Relaxed structures from a DFT study of an As vacancy near the interface of Al2O3 on cation-terminated In0.5Ga0.5As(001)

They can include metastable forms and reference structures, such as a clean host or a free molecule. Learned potentials proposed many of the starting structures, and made any amorphous part.

A periodic cell (Al58As47Ga28H2In28O98, charge +2, net moment 1 μB), relaxed in r2SCAN:
261
Lattice="11.849 0 0 0 11.7451 0 0.4268 0.5867 31.418" pbc="T T T"
In 0.477 0.148 0.047
In 6.54 5.669 0.021
Ga 9.111 3.165 0.089
O 7.902 10.651 0.117
Ga 2.664 3.328 0.224
In 11.46 6.652 0.263
In 6.148 0.1 0.438
Ga 8.991 9.33 0.832
Ga 2.944 9.215 0.866
As 4.395 4.775 1.516
As 7.665 1.843 1.66
As 10.265 4.767 1.652
As 1.723 1.686 1.845
As 1.571 7.516 1.835
As 7.518 7.583 1.77
As 10.548 10.835 1.908
As 4.455 10.681 2.023
In 5.914 3.267 3.049
In 0.087 3.28 3.069
Ga 8.988 0.392 3.24
Ga 3.139 6.138 3.179
Ga 8.91 6.186 3.192
In 0.109 9.171 3.305
Ga 3.063 0.385 3.434
In 6.052 9.117 3.392
As 1.708 4.686 4.611
As 7.495 4.741 4.618
As 10.354 1.851 4.698
As 4.371 7.649 4.731
As 10.304 7.651 4.674
As 4.524 1.833 4.77
As 1.71 10.582 4.807
As 7.605 10.763 4.834
Ga 9.22 3.613 5.846
Ga 3.074 3.287 6.123
In 0.15 6.217 6.082
Ga 8.939 9.123 6.139
In 0.107 0.37 6.197
In 5.963 6.178 6.199
Ga 3.088 9.139 6.232
In 6.178 0.656 6.519
As 1.769 1.765 7.628
As 10.399 4.74 7.624
As 1.739 7.602 7.639
As 7.614 7.634 7.619
As 10.363 10.547 7.606
As 4.492 10.628 7.626
As 4.459 4.622 7.655
In 6.147 2.804 8.695
Ga 3.08 0.241 9.135
In 0.123 3.177 9.066
Ga 3.083 6.091 9.098
Ga 8.941 6.128 9.089
In 11.937 9.018 9.103
In 5.978 9.061 9.09
Ga 9.231 11.668 9.421
As 7.569 4.487 10.349
As 4.476 1.748 10.501
As 1.668 10.515 10.548
As 10.375 1.718 10.574
As 1.67 4.68 10.553
As 4.433 7.544 10.564
As 10.34 7.54 10.57
As 7.573 10.435 10.661
Ga 3.075 3.206 11.962
Ga 8.951 3.216 11.984
In 6.066 6.002 11.956
Ga 3.014 9.007 11.981
In 6.026 0.317 12.054
In 11.948 6.113 12.103
Ga 8.977 8.948 12.091
In 11.963 11.953 12.105
As 4.403 10.475 13.351
As 1.69 1.804 13.456
As 7.644 1.792 13.488
As 4.429 4.624 13.467
As 10.348 4.602 13.52
As 7.632 7.462 13.531
As 10.321 10.443 13.503
As 1.677 7.619 13.552
Ga 3.087 11.992 14.758
Ga 3.072 6.097 14.937
In 6 9.076 14.869
Ga 8.998 12.01 14.9
In 5.987 3.182 15.018
In 11.935 3.183 15.099
Ga 9.027 6.025 15.081
In 11.823 8.969 15.093
As 1.618 10.693 16.207
As 4.511 1.459 16.325
As 7.449 10.733 16.271
As 4.509 7.539 16.38
As 10.38 1.55 16.489
As 7.653 4.522 16.539
As 1.771 4.687 16.468
As 10.387 7.414 16.68
Ga 2.92 9.049 17.414
Ga 8.768 9.109 17.504
Ga 3.08 2.895 17.642
In 6.435 6.437 17.812
In 0.446 0.467 18.042
Ga 8.891 2.791 18.012
O 1.53 8.011 18.135
In 6.09 0.383 18.315
In 0.547 6.179 18.336
O 7.389 8.166 18.388
O 1.626 2.121 18.582
O 7.862 1.475 18.92
O 4.349 3.338 18.931
H 9.674 3.682 19.006
O 2.833 10.024 19.077
O 8.761 10.181 19.1
O 3.365 6.026 19.5
O 4.336 0.71 19.587
Al 1.364 8.99 19.583
O 5.751 10.272 19.655
O 0.75 4.618 19.767
Al 4.581 4.844 19.786
O 6.072 5.838 19.788
Al 7.244 9.306 19.764
O 11.512 9.34 19.815
O 11.68 11.768 19.959
Al 1.171 2.948 20.08
Al 10.206 10.651 20.127
Al 4.052 10.796 20.148
O 11.819 6.959 20.455
Al 4.398 2.249 20.585
Al 8.032 1.476 20.754
O 11.48 2.505 20.813
O 6.296 2.208 20.884
O 2.284 8.325 20.938
Al 3.117 6.818 20.994
O 9.594 0.491 21.11
O 2.625 2.931 21.087
O 7.212 8.218 21.19
Al 0.485 5.514 21.254
Al 11.025 8.342 21.325
O 4.774 4.028 21.368
Al 6.22 6.72 21.363
O 9.603 9.533 21.388
O 8.588 3.101 21.489
Al 11.443 0.858 21.648
O 3.213 10.619 21.789
Al 10.315 3.292 21.941
Al 6.731 3.693 21.904
O 7.363 11.928 21.92
O 2.148 5.665 21.989
O 4.571 6.935 21.978
O 4.33 1.188 22.166
O 10.984 4.913 22.231
O 1.274 0.928 22.387
Al 3.094 4.083 22.441
O 6.953 5.443 22.351
O 9.922 7.393 22.462
Al 8.519 8.556 22.493
O 0.357 9.058 22.509
Al 2.176 9.251 22.463
Al 6.006 1.085 22.623
Al 8.997 11.503 22.815
Al 2.894 12.1 22.825
O 10.879 11.443 23.026
O 11.034 2.313 23.239
O 6.541 2.7 23.352
Al 10.307 6.036 23.49
O 1.628 3.753 23.607
O 2.901 8.103 23.63
O 4.185 4.757 23.694
O 8.577 9.967 23.663
Al 1.073 2.063 23.794
Al 3.827 6.564 23.803
O 7.624 7.692 23.826
Al 11.827 10.227 23.811
O 8.853 1.182 23.952
Al 7.303 5.99 24.039
O 1.816 10.34 24.056
O 8.976 5.179 24.235
O 6.191 0.469 24.384
O 2.825 1.294 24.357
O 11.78 6.368 24.439
Al 7.347 1.793 24.61
Al 1.209 5.113 24.732
O 5.3 6.809 24.737
Al 10.335 1.685 24.897
Al 8.195 8.946 25.094
Al 2.426 8.989 25.095
O 12.114 1.461 25.235
Al 5.061 4.671 25.246
O 6.824 4.792 25.249
O 11.044 9.563 25.237
O 2.658 5.945 25.255
O 6.375 9.55 25.391
O 9.489 7.571 25.551
Al 8.56 4.15 25.711
Al 11.426 7.778 25.702
O 10.259 3.364 25.782
Al 3.716 1.476 25.884
Al 5.416 8.163 25.89
Al 6.096 11.229 25.859
O 4.646 3.042 25.972
O 7.848 2.531 26.08
O 1.267 8.326 26.216
O 3.75 8.764 26.219
O 9.77 0.508 26.27
O 1.057 4.315 26.317
O 4.593 11.817 26.549
O 8.609 9.707 26.696
Al 10.304 10.516 26.697
Al 0.758 1.062 26.844
O 4.554 5.373 26.918
Al 2.641 5.118 27.026
O 2.414 1.505 27.126
Al 11.437 3.68 27.09
O 11.157 6.581 27.054
Al 9.392 6.662 27.057
O 6.584 7.485 27.093
O 12.112 11.189 27.07
O 6.965 12.058 27.211
O 8.749 5.046 27.26
Al 8.479 1.281 27.362
Al 2.617 8.111 27.602
Al 4.88 3.677 27.742
O 11.575 2.088 27.882
O 1.938 6.466 27.991
Al 7.643 8.846 28.035
Al 5.613 6.346 28.137
O 3.123 3.824 28.224
O 10.83 9.468 28.22
Al 5.425 12.116 28.349
Al 12.126 6.224 28.448
O 4.179 7.579 28.425
O 6.073 9.732 28.449
O 4.934 2.106 28.48
O 6.292 4.626 28.489
O 8.877 7.472 28.472
O 8.843 2.671 28.558
Al 12.217 10.435 28.628
Al 8.037 4.228 28.723
O 11.761 4.514 28.692
O 1.965 9.539 28.706
Al 3.1 1.967 28.755
O 9.247 12.051 28.809
Al 10.544 1.445 29.221
O 3.72 11.919 29.153
Al 5.205 8.589 29.437
Al 10 8.489 29.462
O 8.441 9.505 29.538
O 11.445 7.199 29.685
O 11.75 11.797 29.733
O 6.198 7.137 29.759
Al 3.029 10.492 29.77
Al 8.078 11.169 29.772
O 6.524 12.042 29.833
O 1.751 2.159 29.942
Al 0.65 3.557 30.015
O 8.338 4.773 30.445
O 10.905 2.7 30.584
O 4.195 9.409 30.6
H 4.171 3.295 30.706
O 1.486 4.665 31.091
O 10.472 8.839 31.19
O 2.155 10.812 31.269

A periodic cell (Al58As47Ga28H2In28O98, charge +3), relaxed in r2SCAN:
261
Lattice="11.849 0 0 0 11.7451 0 0.4268 0.5867 31.418" pbc="T T T"
In 0.473 0.129 0.002
Ga 9.138 3.153 0.056
O 7.884 10.626 0.099
Ga 2.658 3.304 0.169
In 11.486 6.621 0.237
In 6.133 0.074 0.409
Ga 2.934 9.189 0.842
Ga 8.999 9.314 0.776
As 4.393 4.757 1.486
As 7.665 1.826 1.604
As 10.288 4.74 1.637
As 7.558 7.506 1.677
As 1.704 1.669 1.796
As 1.576 7.487 1.829
As 10.565 10.806 1.863
As 4.449 10.654 2.004
In 5.957 3.277 2.981
Ga 9.02 0.409 3.14
In 0.098 3.255 3.051
Ga 3.143 6.099 3.158
Ga 8.927 6.153 3.159
In 6.025 8.956 3.228
In 0.105 9.143 3.279
Ga 3.01 0.36 3.366
As 1.717 4.653 4.613
As 7.504 4.721 4.604
As 7.702 10.553 4.604
As 10.346 1.83 4.676
As 4.473 1.873 4.683
As 4.358 7.618 4.719
As 10.324 7.605 4.66
As 1.698 10.566 4.791
Ga 9.251 3.618 5.815
In 5.76 11.718 5.84
In 0.144 6.166 6.079
Ga 8.973 9.056 6.137
In 0.088 0.345 6.173
Ga 3.025 3.234 6.152
In 6.006 6.195 6.16
Ga 3.03 9.08 6.213
As 1.708 1.768 7.635
As 4.372 4.731 7.596
As 10.375 4.72 7.64
As 1.663 7.616 7.648
As 7.607 7.642 7.625
As 10.328 10.562 7.6
As 4.417 10.531 7.7
Ga 3.019 0.281 9.106
In 11.958 3.201 9.112
Ga 3.016 6.167 9.125
Ga 8.992 6.205 9.072
In 6.016 9.04 9.15
In 11.918 9.07 9.128
In 5.718 3.494 9.406
Ga 9.281 11.652 9.484
As 4.39 1.676 10.629
As 10.364 1.741 10.611
As 1.662 4.707 10.581
As 7.687 4.693 10.553
As 4.419 7.563 10.598
As 10.353 7.577 10.604
As 1.666 10.555 10.564
As 7.582 10.465 10.688
Ga 3.008 9.04 12.005
In 11.966 0.234 12.148
In 6.071 0.311 12.146
Ga 3.011 3.241 12.052
Ga 8.988 3.217 12.102
In 6.054 6.141 12.122
In 11.953 6.141 12.143
Ga 8.989 8.977 12.129
As 4.394 10.495 13.385
As 1.654 1.832 13.523
As 4.417 4.652 13.509
As 10.327 10.472 13.534
As 7.638 1.827 13.562
As 10.369 4.64 13.581
As 7.651 7.561 13.631
As 1.671 7.661 13.577
Ga 3.083 0.278 14.779
Ga 9.012 0.284 14.941
In 5.989 9.143 14.949
Ga 3.061 6.136 14.963
In 5.957 3.213 15.083
Ga 9.032 6.058 15.129
In 11.818 8.99 15.136
In 11.929 3.223 15.177
As 1.622 10.716 16.221
As 7.466 10.778 16.325
As 4.503 1.461 16.356
As 4.504 7.561 16.408
As 10.385 1.564 16.53
As 1.785 4.725 16.504
As 7.656 4.548 16.563
As 10.39 7.432 16.722
Ga 2.918 9.072 17.43
Ga 8.772 9.127 17.521
Ga 3.08 2.913 17.647
In 6.436 6.457 17.827
Ga 8.897 2.812 18.038
In 0.458 0.473 18.065
O 1.523 8.038 18.139
In 6.095 0.403 18.336
In 0.558 6.2 18.361
O 7.379 8.191 18.392
O 1.622 2.141 18.581
O 7.87 1.495 18.932
O 4.355 3.351 18.932
H 9.675 3.724 19.015
O 2.822 10.048 19.087
O 8.758 10.192 19.12
O 3.363 6.036 19.503
O 4.331 0.723 19.59
Al 1.358 9.009 19.594
O 5.745 10.286 19.665
O 0.75 4.63 19.778
Al 4.58 4.855 19.789
O 6.071 5.851 19.794
Al 7.238 9.322 19.775
O 11.501 9.344 19.815
O 11.689 11.769 19.977
Al 1.169 2.96 20.083
Al 10.207 10.662 20.139
Al 4.05 10.81 20.155
O 11.828 6.97 20.466
Al 4.396 2.26 20.585
Al 8.038 1.483 20.764
O 11.477 2.512 20.808
O 6.296 2.21 20.889
O 2.288 8.337 20.938
Al 3.118 6.829 20.997
O 9.599 0.501 21.119
O 2.626 2.94 21.084
O 7.214 8.228 21.196
Al 0.489 5.524 21.266
Al 11.024 8.352 21.331
O 4.776 4.035 21.368
Al 6.222 6.73 21.369
O 9.608 9.553 21.41
O 8.588 3.11 21.493
Al 11.442 0.87 21.659
O 3.217 10.626 21.796
Al 10.315 3.301 21.937
Al 6.731 3.7 21.904
O 7.364 11.929 21.919
O 2.154 5.675 21.997
O 4.573 6.94 21.982
O 4.328 1.199 22.165
O 10.985 4.919 22.234
O 1.277 0.934 22.386
Al 3.096 4.087 22.438
O 6.954 5.448 22.353
O 9.921 7.4 22.461
Al 8.519 8.564 22.498
O 0.361 9.069 22.508
Al 2.181 9.257 22.467
Al 6.006 1.092 22.613
Al 8.998 11.5 22.816
Al 2.896 12.107 22.821
O 10.879 11.455 23.045
O 11.036 2.312 23.229
O 6.538 2.706 23.354
Al 10.306 6.042 23.487
O 1.629 3.757 23.601
O 2.905 8.105 23.631
O 4.186 4.755 23.693
O 8.574 9.971 23.674
Al 1.079 2.069 23.79
Al 3.83 6.564 23.798
O 7.624 7.693 23.828
Al 11.832 10.232 23.812
O 8.847 1.184 23.949
Al 7.303 5.991 24.039
O 1.819 10.343 24.062
O 8.979 5.18 24.232
O 6.183 0.472 24.378
O 2.825 1.297 24.354
O 11.785 6.372 24.431
Al 7.342 1.794 24.607
Al 1.212 5.117 24.723
O 5.306 6.802 24.734
Al 10.34 1.673 24.878
Al 8.197 8.941 25.096
Al 2.43 8.991 25.093
O 12.117 1.465 25.229
Al 5.068 4.662 25.235
O 6.83 4.787 25.248
O 11.047 9.555 25.232
O 2.662 5.944 25.255
O 6.378 9.546 25.394
O 9.494 7.565 25.545
Al 8.563 4.14 25.695
Al 11.432 7.776 25.693
O 10.257 3.349 25.768
Al 6.095 11.225 25.844
Al 3.72 1.47 25.873
Al 5.421 8.157 25.882
O 4.653 3.034 25.967
O 7.844 2.524 26.085
O 1.274 8.32 26.214
O 3.757 8.762 26.216
O 9.776 0.496 26.259
O 1.06 4.311 26.306
O 4.594 11.811 26.547
O 8.616 9.695 26.702
Al 10.309 10.504 26.686
Al 0.764 1.053 26.832
O 4.562 5.362 26.912
Al 2.647 5.11 27.011
Al 9.4 6.646 27.042
O 11.164 6.572 27.039
O 2.419 1.495 27.119
Al 11.44 3.667 27.067
O 6.591 7.477 27.086
O 12.118 11.18 27.055
O 8.762 5.028 27.248
O 6.965 12.045 27.202
Al 8.481 1.26 27.341
Al 2.623 8.099 27.588
Al 4.885 3.669 27.73
O 11.587 2.081 27.876
O 1.949 6.453 27.986
Al 7.66 8.821 28.033
Al 5.62 6.332 28.118
O 3.126 3.815 28.217
O 10.844 9.447 28.206
Al 5.423 12.116 28.329
Al 12.135 6.207 28.424
O 4.187 7.571 28.414
O 4.939 2.102 28.477
O 6.305 4.61 28.48
O 8.888 7.447 28.466
O 6.107 9.717 28.474
O 8.875 2.646 28.553
Al 12.225 10.422 28.608
Al 3.107 1.958 28.738
Al 8.05 4.203 28.695
O 11.756 4.502 28.674
O 1.971 9.527 28.695
O 9.239 12.025 28.792
O 3.725 11.911 29.148
Al 10.521 1.443 29.189
Al 10.021 8.464 29.445
Al 5.214 8.571 29.43
O 8.466 9.477 29.545
O 6.199 7.112 29.746
O 11.455 7.172 29.671
Al 8.064 11.138 29.742
O 11.743 11.787 29.707
Al 3.037 10.478 29.751
O 6.522 12.036 29.814
O 1.767 2.154 29.939
Al 0.651 3.541 29.981
O 8.352 4.745 30.424
O 10.914 2.683 30.571
O 4.199 9.393 30.591
H 4.196 3.284 30.687
O 1.482 4.654 31.066
O 10.506 8.819 31.175
O 2.154 10.792 31.251
In 6.978 6.201 31.389

A periodic cell (Al58As47Ga28H2In28O98, net moment 1 μB), relaxed in r2SCAN:
261
Lattice="11.849 0 0 0 11.7451 0 0.4268 0.5867 31.418" pbc="T T T"
In 6.534 5.682 0.041
In 0.462 0.145 0.069
Ga 9.102 3.171 0.105
O 7.899 10.645 0.125
Ga 2.668 3.339 0.248
In 11.444 6.654 0.279
In 6.141 0.091 0.457
Ga 2.931 9.212 0.874
Ga 8.986 9.325 0.859
As 4.39 4.784 1.521
As 7.655 1.846 1.662
As 10.258 4.764 1.665
As 1.697 1.693 1.841
As 1.559 7.516 1.842
As 7.508 7.581 1.787
As 10.544 10.828 1.923
As 4.443 10.671 2.03
In 0.081 3.279 3.105
In 5.904 3.27 3.067
Ga 3.128 6.137 3.197
Ga 8.903 6.185 3.215
Ga 8.979 0.393 3.255
In 0.102 9.165 3.337
Ga 3.031 0.381 3.427
In 6.041 9.115 3.422
As 1.702 4.692 4.633
As 7.49 4.736 4.635
As 4.487 1.825 4.747
As 10.353 1.836 4.712
As 10.295 7.647 4.695
As 4.367 7.632 4.751
As 1.706 10.581 4.822
As 7.601 10.757 4.836
Ga 9.228 3.607 5.856
Ga 3.073 3.274 6.141
In 0.145 6.216 6.112
In 11.924 0.323 6.242
In 5.964 6.17 6.238
Ga 8.966 9.155 6.171
Ga 3.08 9.126 6.251
In 6.143 0.647 6.498
As 1.747 1.763 7.634
As 10.397 4.724 7.64
As 7.612 7.651 7.63
As 4.493 10.606 7.637
As 4.491 4.574 7.679
As 1.721 7.611 7.667
As 10.29 10.601 7.671
In 6.228 2.715 8.716
Ga 3.081 0.238 9.117
In 11.956 3.154 9.111
Ga 3.099 6.077 9.094
Ga 8.936 6.129 9.08
In 6.006 9.089 9.136
In 11.894 9.064 9.103
Ga 8.866 0.307 9.175
As 7.582 4.482 10.358
As 4.492 1.721 10.503
As 1.672 10.516 10.546
As 10.373 1.69 10.596
As 1.684 4.677 10.553
As 4.44 7.536 10.56
As 10.338 7.537 10.568
As 7.63 10.478 10.638
Ga 3.09 3.197 11.946
In 6.045 0.269 12.038
Ga 8.998 3.21 11.968
In 6.075 6.001 11.951
Ga 3.02 9.001 11.965
In 11.954 6.109 12.085
Ga 8.969 8.962 12.056
In 11.964 11.956 12.087
As 4.402 10.463 13.361
As 1.708 1.791 13.455
As 7.649 1.789 13.472
As 4.438 4.617 13.464
As 10.361 4.605 13.529
As 7.644 7.465 13.529
As 1.678 7.618 13.547
As 10.322 10.441 13.492
Ga 3.095 11.985 14.746
Ga 3.076 6.092 14.912
In 6.01 9.065 14.854
Ga 8.997 12.004 14.871
In 5.991 3.161 14.997
In 11.953 3.176 15.071
Ga 9.027 6.019 15.059
In 11.821 8.969 15.07
As 1.62 10.686 16.206
As 4.511 1.45 16.331
As 7.462 10.722 16.272
As 4.509 7.533 16.374
As 10.381 1.55 16.475
As 7.655 4.511 16.531
As 1.78 4.686 16.463
As 10.384 7.409 16.673
Ga 2.916 9.039 17.401
Ga 8.77 9.099 17.486
Ga 3.082 2.898 17.618
In 6.436 6.427 17.788
In 0.439 0.475 18.013
Ga 8.893 2.791 17.987
O 1.538 7.993 18.144
In 6.095 0.375 18.268
In 0.511 6.175 18.283
O 7.393 8.152 18.385
O 1.632 2.119 18.579
O 7.861 1.476 18.917
O 4.345 3.333 18.935
H 9.674 3.664 19.005
O 2.834 10.012 19.081
O 8.765 10.164 19.106
O 3.385 6.028 19.504
O 4.348 0.701 19.597
Al 1.369 8.978 19.58
Al 7.241 9.296 19.747
O 5.747 10.251 19.661
O 0.75 4.628 19.754
Al 4.593 4.842 19.776
O 6.086 5.832 19.787
O 11.521 9.343 19.825
O 11.679 11.769 19.948
Al 1.175 2.958 20.063
Al 10.21 10.646 20.116
Al 4.058 10.788 20.137
O 11.819 6.969 20.466
Al 4.398 2.249 20.567
Al 8.036 1.48 20.738
O 11.493 2.507 20.817
O 6.3 2.213 20.89
O 2.287 8.326 20.947
Al 3.125 6.821 20.989
O 9.599 0.497 21.108
O 2.623 2.936 21.084
Al 0.491 5.521 21.238
O 7.223 8.217 21.189
Al 11.033 8.348 21.33
O 4.778 4.033 21.367
Al 6.225 6.721 21.351
O 9.616 9.547 21.403
O 8.594 3.105 21.49
Al 11.452 0.848 21.621
O 3.218 10.627 21.794
Al 10.323 3.292 21.936
Al 6.736 3.699 21.898
O 7.37 11.936 21.919
O 2.154 5.668 21.987
O 4.579 6.942 21.981
O 4.332 1.209 22.17
O 10.992 4.916 22.224
O 1.274 0.93 22.385
Al 3.101 4.085 22.432
O 6.96 5.448 22.351
O 9.922 7.399 22.468
Al 8.521 8.563 22.49
O 0.361 9.062 22.52
Al 2.179 9.258 22.464
Al 6.012 1.101 22.607
Al 9.004 11.506 22.804
Al 2.9 12.115 22.815
O 10.887 11.453 23.026
O 11.037 2.334 23.251
O 6.549 2.711 23.352
Al 10.315 6.034 23.479
O 1.635 3.755 23.607
O 2.904 8.11 23.633
O 4.187 4.764 23.692
O 8.575 9.974 23.664
Al 1.066 2.068 23.788
Al 3.83 6.571 23.794
O 7.625 7.697 23.828
Al 11.829 10.235 23.814
O 8.86 1.181 23.949
Al 7.315 5.993 24.033
O 1.814 10.342 24.066
O 8.984 5.183 24.235
O 6.194 0.475 24.377
O 2.824 1.298 24.355
O 11.78 6.368 24.441
Al 7.354 1.794 24.601
Al 1.211 5.113 24.729
O 5.293 6.816 24.742
Al 10.338 1.691 24.897
Al 2.423 8.991 25.097
Al 8.193 8.952 25.093
O 12.116 1.461 25.234
Al 5.062 4.687 25.245
O 6.827 4.805 25.248
O 11.042 9.568 25.238
O 2.657 5.948 25.254
O 6.37 9.556 25.39
O 9.488 7.578 25.557
Al 8.561 4.155 25.713
Al 11.422 7.78 25.704
O 10.259 3.37 25.787
Al 3.715 1.484 25.881
Al 5.412 8.17 25.894
Al 6.096 11.239 25.853
O 4.646 3.053 25.967
O 7.85 2.535 26.071
O 1.264 8.326 26.216
O 3.746 8.77 26.223
O 9.769 0.512 26.271
O 1.056 4.317 26.315
O 4.592 11.823 26.541
O 8.605 9.715 26.693
Al 10.303 10.52 26.698
Al 0.759 1.064 26.844
O 4.554 5.382 26.918
Al 2.64 5.123 27.025
O 2.414 1.51 27.123
Al 11.439 3.683 27.094
O 11.156 6.584 27.058
Al 9.391 6.668 27.062
O 6.581 7.491 27.092
O 12.114 11.191 27.071
O 6.965 12.064 27.207
O 8.745 5.054 27.26
Al 8.478 1.288 27.364
Al 2.614 8.115 27.606
Al 4.879 3.681 27.739
O 11.569 2.087 27.876
O 1.934 6.47 27.99
Al 7.637 8.857 28.034
Al 5.613 6.352 28.142
O 3.124 3.828 28.217
O 10.827 9.473 28.22
O 4.175 7.581 28.425
O 6.06 9.735 28.44
Al 5.427 12.116 28.353
O 4.933 2.107 28.47
O 8.83 2.679 28.548
O 6.289 4.63 28.485
Al 12.123 6.227 28.457
O 8.873 7.482 28.472
Al 12.215 10.438 28.632
Al 8.034 4.236 28.73
O 11.763 4.515 28.693
O 1.963 9.543 28.704
Al 3.098 1.972 28.758
O 9.247 12.062 28.814
O 3.721 11.919 29.147
Al 10.554 1.444 29.229
Al 5.201 8.593 29.439
Al 9.993 8.497 29.468
O 8.435 9.519 29.526
O 11.441 7.207 29.689
O 11.749 11.796 29.733
O 6.198 7.143 29.758
Al 3.028 10.497 29.774
Al 8.083 11.181 29.787
O 6.525 12.044 29.835
O 1.736 2.154 29.924
Al 0.651 3.558 30.025
O 8.338 4.78 30.443
O 10.9 2.705 30.579
O 4.189 9.41 30.598
H 4.143 3.277 30.707
O 1.496 4.674 31.077
O 10.458 8.844 31.19
O 2.148 10.815 31.265
